Relaxed structures: Fm-3m KCl(110) on I4122 CdAs2(110)

6 cells of KCl(110) on 6 of CdAs2(110), with [001] along [1-11]; the film is strained by +1.0% and −4.4% in the plane and +1.3% along its normal. The learned potential PET-MAD placed the film on the substrate, for up to three pairs of terminations. DFT then relaxed up to 6 Å on each side of the interface, with the rest of the substrate held and the rest of the film rigid, and the same atoms of each slab alone.

The interface (96 As, 48 Cd, 54 Cl and 54 K atoms), relaxed in r2SCAN+rVV10:
252
Lattice="4.7008 11.3092 0 -14.1025 0 0 0 0 56" pbc="T T F"
Cd -9.381 11.258 7.306
Cd -4.68 11.258 7.306
Cd 0.021 11.258 7.306
As -8.767 4.64 8.645
As -4.066 4.64 8.645
As 0.635 4.64 8.645
As -10.038 6.673 8.641
As -5.338 6.673 8.641
As -0.637 6.673 8.641
As -12.241 1.122 8.773
As -7.54 1.122 8.773
As -2.839 1.122 8.773
As -6.566 10.188 8.787
As -1.865 10.188 8.787
As 2.836 10.188 8.787
Cd -10.473 2.998 9.82
Cd -5.772 2.998 9.82
Cd -1.071 2.998 9.82
Cd -8.332 8.304 9.828
Cd -3.631 8.304 9.828
Cd 1.07 8.304 9.828
As -13.525 1.075 10.849
As -8.825 1.075 10.849
As -4.124 1.075 10.849
As -7.667 4.602 10.814
As -2.966 4.602 10.814
As 1.734 4.602 10.814
As -11.137 6.702 10.815
As -6.436 6.702 10.815
As -1.735 6.702 10.815
As -5.271 10.235 10.859
As -0.57 10.235 10.859
As 4.131 10.235 10.859
Cd -11.752 0 12.594
Cd -7.051 0 12.594
Cd -2.35 0 12.594
Cd -9.402 5.655 12.594
Cd -4.701 5.655 12.594
Cd 0 5.655 12.594
As -9.989 1.071 14.35
As -5.288 1.071 14.35
As -0.588 1.071 14.35
As -11.165 4.583 14.35
As -6.464 4.583 14.35
As -1.763 4.583 14.35
As -7.639 6.726 14.35
As -2.938 6.726 14.35
As 1.763 6.726 14.35
As -8.814 10.238 14.35
As -4.113 10.238 14.35
As 0.588 10.238 14.35
Cd -8.226 2.827 15.421
Cd -3.526 2.827 15.421
Cd 1.175 2.827 15.421
Cd -5.876 8.482 15.421
Cd -1.175 8.482 15.421
Cd 3.526 8.482 15.421
As -11.164 1.071 16.492
As -6.464 1.071 16.492
As -1.763 1.071 16.492
As -9.989 4.583 16.492
As -5.288 4.583 16.492
As -0.588 4.583 16.492
As -8.814 6.726 16.492
As -4.113 6.726 16.492
As 0.588 6.726 16.492
As -7.639 10.238 16.492
As -2.938 10.238 16.492
As 1.763 10.238 16.492
Cd -9.402 0 18.248
Cd -4.701 0 18.248
Cd 0 0 18.248
Cd -7.051 5.655 18.248
Cd -2.35 5.655 18.248
Cd 2.35 5.655 18.248
As -12.34 1.071 20.004
As -7.639 1.071 20.004
As -2.938 1.071 20.004
As -8.814 4.583 20.004
As -4.113 4.583 20.004
As 0.588 4.583 20.004
As -9.989 6.726 20.004
As -5.288 6.726 20.004
As -0.588 6.726 20.004
As -6.464 10.238 20.004
As -1.763 10.238 20.004
As 2.938 10.238 20.004
Cd -10.577 2.827 21.076
Cd -5.876 2.827 21.076
Cd -1.175 2.827 21.076
Cd -8.226 8.482 21.076
Cd -3.526 8.482 21.076
Cd 1.175 8.482 21.076
As -13.515 1.071 22.147
As -8.814 1.071 22.147
As -4.113 1.071 22.147
As -7.639 4.583 22.147
As -2.938 4.583 22.147
As 1.763 4.583 22.147
As -11.165 6.726 22.147
As -6.464 6.726 22.147
As -1.763 6.726 22.147
As -5.288 10.238 22.147
As -0.588 10.238 22.147
As 4.113 10.238 22.147
Cd -11.748 0.009 23.91
Cd -6.998 0.093 23.906
Cd -4.748 5.546 23.892
Cd -0.022 5.608 23.902
Cd -9.371 5.714 23.877
Cd 2.322 11.287 23.884
As -2.907 6.636 25.548
As -1.764 4.469 25.62
As -11.148 4.609 25.597
As -8.901 10.244 25.577
As -4.045 10.287 25.637
As -5.271 1.042 25.71
As -0.711 1.048 25.717
As -9.966 1.118 25.666
As -6.462 4.54 25.725
As -7.624 6.705 25.687
As 1.708 6.725 25.651
As 0.653 10.232 25.693
Cd -12.866 2.654 26.424
Cd -5.857 8.57 26.449
Cd -1.251 8.588 26.497
Cd 3.394 8.568 26.779
Cd -8.05 2.629 26.854
Cd -3.541 2.734 26.932
As -4.271 6.716 27.621
As -7.512 10.318 27.569
As -9.834 4.534 27.716
As -11.125 1.116 27.848
As -0.658 4.475 27.825
As -8.956 6.778 27.754
As -2.945 10.213 27.827
As -6.346 0.949 27.913
As -1.758 1.014 27.933
As -5.283 4.556 27.867
As 0.604 6.713 27.854
As 1.701 10.239 27.914
Cd -12.156 4.492 28.761
Cd -2.041 6.589 28.796
Cd -8.209 8.728 29.452
K -0.709 9.726 30.544
K 0.441 1.371 30.62
K -7.193 5.254 30.646
K -4.793 11.13 30.625
K -3.11 3.678 30.72
K 2.695 7.178 30.833
Cl -8.452 2.601 30.938
Cl -6.195 8.248 30.945
Cl -4.147 0.987 31.147
Cl -9.908 9.761 31.059
Cl 1.566 4.237 31.214
Cl -1.789 6.761 31.259
Cl -11.577 0.622 32.944
Cl -9.208 6.326 32.932
Cl -2.854 10.229 32.94
K -6.369 1.764 32.999
Cl -5.158 4.624 32.957
Cl -1.242 2.647 33.058
K -10.291 3.432 33.118
K -4.077 7.453 33.115
Cl 1.047 8.322 33.087
K 2.269 11.125 33.207
K -7.974 9.119 33.288
K -0.122 5.472 33.367
K -4.81 11.123 35.246
K 0.682 1.675 35.288
Cl -8.328 2.622 35.347
K -3.279 3.574 35.267
K -7.174 5.437 35.254
K 3.019 7.332 35.303
K -0.937 9.273 35.267
Cl -4.447 0.765 35.361
Cl -12.213 4.491 35.382
Cl -2.138 6.436 35.375
Cl -5.98 8.274 35.384
Cl 4.195 10.159 35.398
Cl -11.48 0.747 37.56
K -6.388 1.689 37.56
Cl -1.295 2.632 37.56
K -10.305 3.574 37.56
Cl -5.213 4.517 37.56
K -0.12 5.459 37.56
Cl -9.13 6.402 37.56
K -4.037 7.344 37.56
Cl 1.055 8.286 37.56
K -7.955 9.229 37.56
Cl -2.862 10.171 37.56
K 2.23 11.114 37.56
Cl -4.429 0.747 39.796
K 0.663 1.689 39.796
Cl -8.346 2.632 39.796
K -3.254 3.574 39.796
Cl 1.839 4.517 39.796
K -7.171 5.459 39.796
Cl -2.079 6.402 39.796
K 3.014 7.344 39.796
Cl -5.996 8.286 39.796
K -0.903 9.229 39.796
Cl 4.189 10.171 39.796
K -4.821 11.114 39.796
Cl -11.48 0.747 42.032
K -6.388 1.689 42.032
Cl -1.295 2.632 42.032
K -10.305 3.574 42.032
Cl -5.213 4.517 42.032
K -0.12 5.459 42.032
Cl -9.13 6.402 42.032
K -4.037 7.344 42.032
Cl 1.055 8.286 42.032
K -7.955 9.229 42.032
Cl -2.862 10.171 42.032
K 2.23 11.114 42.032
Cl -4.429 0.747 44.268
K 0.663 1.689 44.268
Cl -8.346 2.632 44.268
K -3.254 3.574 44.268
Cl 1.839 4.517 44.268
K -7.171 5.459 44.268
Cl -2.079 6.402 44.268
K 3.014 7.344 44.268
Cl -5.996 8.286 44.268
K -0.903 9.229 44.268
Cl 4.189 10.171 44.268
K -4.821 11.114 44.268
Cl -11.48 0.753 46.524
K -6.384 1.692 46.53
Cl -1.295 2.638 46.524
K -10.301 3.577 46.53
Cl -5.213 4.522 46.524
K -0.116 5.462 46.53
Cl -9.13 6.407 46.524
K -4.033 7.347 46.53
Cl 1.055 8.292 46.524
K -7.95 9.232 46.53
Cl -2.862 10.177 46.524
K 2.235 11.117 46.53
Cl -4.427 0.744 48.702
K 0.658 1.69 48.653
Cl -8.344 2.629 48.702
K -3.259 3.574 48.653
Cl 1.841 4.514 48.702
K -7.176 5.459 48.653
Cl -2.076 6.399 48.702
K 3.009 7.344 48.653
Cl -5.994 8.283 48.702
K -0.909 9.229 48.653
Cl 4.191 10.168 48.702
K -4.826 11.114 48.653

The strained slab of Fm-3m KCl(110) alone (54 Cl and 54 K atoms), relaxed in r2SCAN+rVV10:
108
Lattice="4.7008 11.3092 0 -14.1025 0 0 0 0 32" pbc="T T F"
Cl -4.425 0.743 7.1
Cl -8.359 2.597 7.091
Cl 1.85 4.527 7.093
Cl -2.074 6.399 7.095
Cl -6.016 8.256 7.096
Cl 4.199 10.185 7.092
K 0.66 1.705 7.157
K -3.26 3.572 7.162
K -7.199 5.43 7.162
K 3.018 7.365 7.154
K -0.906 9.229 7.168
K -4.856 11.084 7.157
Cl -11.493 0.742 9.301
K -6.393 1.676 9.261
Cl -1.298 2.65 9.297
K -10.301 3.567 9.261
Cl -5.226 4.507 9.295
K -0.11 5.471 9.261
Cl -9.141 6.4 9.295
K -4.044 7.33 9.258
Cl 1.061 8.299 9.294
K -7.957 9.226 9.265
Cl -2.879 10.163 9.289
K 2.242 11.128 9.262
Cl -4.431 0.751 11.53
Cl -8.351 2.64 11.529
Cl 1.838 4.516 11.533
Cl -2.078 6.405 11.532
Cl -5.999 8.287 11.534
Cl 4.188 10.173 11.531
K 0.657 1.693 11.552
K -3.258 3.581 11.55
K -7.174 5.465 11.55
K 3.013 7.346 11.553
K -0.9 9.233 11.55
K -4.826 11.119 11.554
Cl -11.482 0.751 13.767
K -6.389 1.694 13.767
Cl -1.296 2.636 13.767
K -10.306 3.579 13.767
Cl -5.214 4.521 13.767
K -0.121 5.464 13.767
Cl -9.131 6.406 13.767
K -4.039 7.348 13.767
Cl 1.054 8.291 13.767
K -7.956 9.233 13.767
Cl -2.863 10.176 13.767
K 2.229 11.118 13.767
Cl -4.43 0.751 16.003
K 0.662 1.694 16.003
Cl -8.348 2.636 16.003
K -3.255 3.579 16.003
Cl 1.837 4.521 16.003
K -7.172 5.464 16.003
Cl -2.08 6.406 16.003
K 3.013 7.348 16.003
Cl -5.997 8.291 16.003
K -0.905 9.233 16.003
Cl 4.188 10.176 16.003
K -4.822 11.118 16.003
Cl -11.482 0.751 18.239
K -6.389 1.694 18.239
Cl -1.296 2.636 18.239
K -10.306 3.579 18.239
Cl -5.214 4.521 18.239
K -0.121 5.464 18.239
Cl -9.131 6.406 18.239
K -4.039 7.348 18.239
Cl 1.054 8.291 18.239
K -7.956 9.233 18.239
Cl -2.863 10.176 18.239
K 2.229 11.118 18.239
Cl -4.43 0.751 20.475
K 0.662 1.694 20.475
Cl -8.348 2.636 20.475
K -3.255 3.579 20.475
Cl 1.837 4.521 20.475
K -7.172 5.464 20.475
Cl -2.08 6.406 20.475
K 3.013 7.348 20.475
Cl -5.997 8.291 20.475
K -0.905 9.233 20.475
Cl 4.188 10.176 20.475
K -4.822 11.118 20.475
Cl -11.482 0.757 22.732
K -6.385 1.697 22.737
Cl -1.296 2.642 22.732
K -10.302 3.582 22.737
Cl -5.214 4.527 22.732
K -0.117 5.466 22.737
Cl -9.131 6.412 22.732
K -4.034 7.351 22.737
Cl 1.054 8.297 22.732
K -7.952 9.236 22.737
Cl -2.863 10.182 22.732
K 2.233 11.121 22.737
Cl -4.428 0.748 24.909
K 0.657 1.694 24.86
Cl -8.345 2.633 24.909
K -3.26 3.579 24.86
Cl 1.84 4.518 24.909
K -7.178 5.464 24.86
Cl -2.078 6.403 24.909
K 3.007 7.349 24.86
Cl -5.995 8.288 24.909
K -0.91 9.233 24.86
Cl 4.19 10.173 24.909
K -4.827 11.118 24.86
